Relaxed point defects in AcMo2W4N9 (Cmcm)

Each is one defect in a periodic cell, named by the atoms that it adds and removes. Nearby atoms may have rearranged, and its site needn't be the most stable one. Unless it was free, the lattice is the bulk crystal's, which may come from another functional.

One interstitial He atom (Ac6HeMo12N54W24), relaxed in r2SCAN with the lattice free:
97
Lattice="4.3346 -7.4459 -0.0009 0 -14.8918 -0.0017 0 -0.0021 -18.4771" pbc="T T T"
N 2.874 -16.596 -16.492
N 1.462 -14.114 -16.492
N 0 -11.606 -16.5
N 2.879 -11.641 -16.491
N 1.45 -9.15 -16.488
N 2.876 -6.669 -16.495
N 0.001 -6.644 -16.495
N 1.46 -4.188 -16.495
N 0.006 -1.669 -16.493
W 2.885 -18.267 -15.295
W 1.45 -15.784 -15.291
Mo 0.001 -13.292 -15.251
W 2.886 -13.303 -15.291
W 1.451 -10.821 -15.296
W 2.885 -8.339 -15.296
W 1.451 -5.857 -15.294
Mo 0.001 -3.364 -15.251
Mo 0 -8.329 -15.246
N 2.865 -16.63 -13.856
N 1.47 -14.147 -13.856
N 2.866 -11.665 -13.857
N 0.001 -11.61 -13.858
N 1.471 -9.184 -13.856
N 2.865 -6.703 -13.858
N 0.001 -6.646 -13.855
N 1.47 -4.219 -13.857
N 0 -1.682 -13.855
Mo 0.001 -13.292 -12.464
Mo 0.001 -8.329 -12.462
Mo 0.001 -3.365 -12.463
W 2.886 -18.267 -12.421
W 1.45 -15.785 -12.419
W 2.886 -13.303 -12.419
W 1.45 -10.821 -12.42
W 2.885 -8.34 -12.419
W 1.45 -5.857 -12.419
N 2.875 -16.598 -11.221
N 1.46 -14.116 -11.221
N 0.001 -11.606 -11.217
N 2.876 -11.634 -11.221
N 1.46 -9.152 -11.221
N 2.876 -6.67 -11.221
N 0.001 -6.642 -11.215
N 1.46 -4.188 -11.221
N 0 -1.678 -11.215
Ac 0.001 -9.929 -9.24
Ac 0 -4.965 -9.239
Ac 0 -0.001 -9.238
N 2.875 -18.151 -7.26
N 1.46 -15.67 -7.259
N 0.001 -13.216 -7.264
N 2.876 -13.188 -7.258
N 1.46 -10.706 -7.259
N 0.001 -8.252 -7.263
N 2.876 -8.224 -7.258
N 1.46 -5.742 -7.259
N 0 -3.288 -7.263
W 2.886 -16.482 -6.061
W 1.45 -14 -6.06
W 2.885 -11.518 -6.06
W 1.45 -9.036 -6.06
W 2.886 -6.555 -6.061
W 1.45 -4.073 -6.061
Mo 0.001 -11.529 -6.017
Mo 0.001 -6.565 -6.015
Mo 0.001 -1.602 -6.015
N 2.865 -18.12 -4.625
N 1.47 -15.639 -4.622
N 0.001 -13.212 -4.625
N 2.865 -13.155 -4.622
N 1.471 -10.673 -4.623
N 0.001 -8.248 -4.621
N 2.866 -8.193 -4.623
N 1.47 -5.711 -4.624
N 0 -3.284 -4.622
W 2.885 -16.483 -3.186
W 1.451 -14.001 -3.185
Mo 0 -11.529 -3.233
W 2.885 -11.519 -3.183
W 1.451 -9.037 -3.183
Mo 0.001 -6.566 -3.228
W 2.886 -6.555 -3.188
W 1.45 -4.074 -3.188
Mo 0.001 -1.602 -3.226
N 2.874 -18.153 -1.989
N 1.46 -15.67 -1.985
N 0.001 -13.214 -1.984
N 2.876 -13.189 -1.984
N 1.45 -10.708 -1.991
N 0 -8.252 -1.979
N 2.879 -8.217 -1.989
N 1.462 -5.743 -1.987
N 0.006 -3.297 -1.985
Ac 4.314 -17.374 -0.002
Ac 0.012 -14.869 -0.001
He 2.888 -9.928 -0.001
Ac 0.012 -4.986 -0.001
